Relaxed surfaces of La3InTe2 (Immm)

Miller indices refer to the conventional cell with roughly a = 4.5 Å, b = 6.5 Å, c = 14.2 Å. A slab's termination, or an adsorbate's site, needn't be the most stable one. Unless it was free, the lattice is the bulk crystal's, which may come from another functional.

A (103) slab with H added as an adsorbate (1 H, 3 In, 9 La and 6 Te atoms), relaxed in RPBE with the first 12 atoms held:
19
Lattice="6.583 0 0 -3.2915 9.8958 0 0 0 22.2466" pbc="T T F"
Te 0 0.266 6.43
Te 3.292 3.592 6.401
In 0 6.899 6.575
La 0 3.564 6.707
La 3.292 6.877 6.696
La 3.292 0.327 6.764
La 0 0.365 9.821
Te 3.292 6.94 9.849
Te 3.292 0.305 9.898
In 0 3.623 9.873
La 3.292 3.623 9.873
La 0 6.88 9.925
La 0.002 3.765 13.025
La 3.167 7.054 13.003
La 3.54 0.373 13.083
In 0.202 0.509 13.173
Te 3.307 3.724 13.316
Te -0.124 7.016 13.292
H 2.247 9.059 14

A (103) slab with H added as an adsorbate (1 H, 3 In, 9 La and 6 Te atoms), relaxed in RPBE with the first 12 atoms held:
19
Lattice="6.583 0 0 -3.2915 9.8958 0 0 0 22.2466" pbc="T T F"
Te 0 0.266 6.43
Te 3.292 3.592 6.401
In 0 6.899 6.575
La 0 3.564 6.707
La 3.292 6.877 6.696
La 3.292 0.327 6.764
La 0 0.365 9.821
Te 3.292 6.94 9.849
Te 3.292 0.305 9.898
In 0 3.623 9.873
La 3.292 3.623 9.873
La 0 6.88 9.925
La 3.292 0.45 13.046
La 0 3.761 13.019
La 3.292 7.007 13.008
In 0 0.497 13.19
Te 3.292 3.723 13.326
Te 0 7.063 13.305
H 3.292 8.864 14.387

A (103) slab with OH added as an adsorbate (1 H, 3 In, 9 La, 1 O and 6 Te atoms), relaxed in RPBE with the first 12 atoms held:
20
Lattice="6.583 0 0 -3.2915 9.8958 0 0 0 22.2466" pbc="T T F"
Te 0 0.266 6.43
Te 3.292 3.592 6.401
In 0 6.899 6.575
La 0 3.564 6.707
La 3.292 6.877 6.696
La 3.292 0.327 6.764
La 0 0.365 9.821
Te 3.292 6.94 9.849
Te 3.292 0.305 9.898
In 0 3.623 9.873
La 3.292 3.623 9.873
La 0 6.88 9.925
In 6.077 0.898 12.906
La -0.026 4.024 13.042
La 3.509 7.332 13.091
La 2.764 0.54 13.161
Te 0.266 7.216 13.209
Te 3.244 3.941 13.324
O -2.123 9.016 14.558
H -2.713 9.559 15.114

A (103) slab with OH added as an adsorbate (1 H, 3 In, 9 La, 1 O and 6 Te atoms), relaxed in RPBE with the first 12 atoms held:
20
Lattice="6.583 0 0 -3.2915 9.8958 0 0 0 22.2466" pbc="T T F"
Te 0 0.266 6.43
Te 3.292 3.592 6.401
In 0 6.899 6.575
La 0 3.564 6.707
La 3.292 6.877 6.696
La 3.292 0.327 6.764
La 0 0.365 9.821
Te 3.292 6.94 9.849
Te 3.292 0.305 9.898
In 0 3.623 9.873
La 3.292 3.623 9.873
La 0 6.88 9.925
La 3.295 0.647 13.028
In 0.003 0.808 13.034
La -0.001 3.991 13.069
Te -0.001 7.265 13.232
Te 3.291 3.893 13.293
La 3.291 7.218 13.401
O 3.292 7.529 15.492
H 3.299 7.699 16.444

A (103) slab (3 In, 9 La and 6 Te atoms), relaxed in RPBE with the first 12 atoms held:
18
Lattice="6.583 0 0 -3.2915 9.8958 0 0 0 22.2466" pbc="T T F"
Te 0 0.266 6.43
Te 3.292 3.592 6.401
In 0 6.899 6.575
La 0 3.564 6.707
La 3.292 6.877 6.696
La 3.292 0.327 6.764
La 0 0.365 9.821
Te 3.292 6.94 9.849
Te 3.292 0.305 9.898
In 0 3.623 9.873
La 3.292 3.623 9.873
La 0 6.88 9.925
La 3.292 0.394 13.048
La 0 3.701 13.043
La 3.292 6.942 12.99
In 0 0.372 13.177
Te 3.292 3.677 13.342
Te 0 7.002 13.317
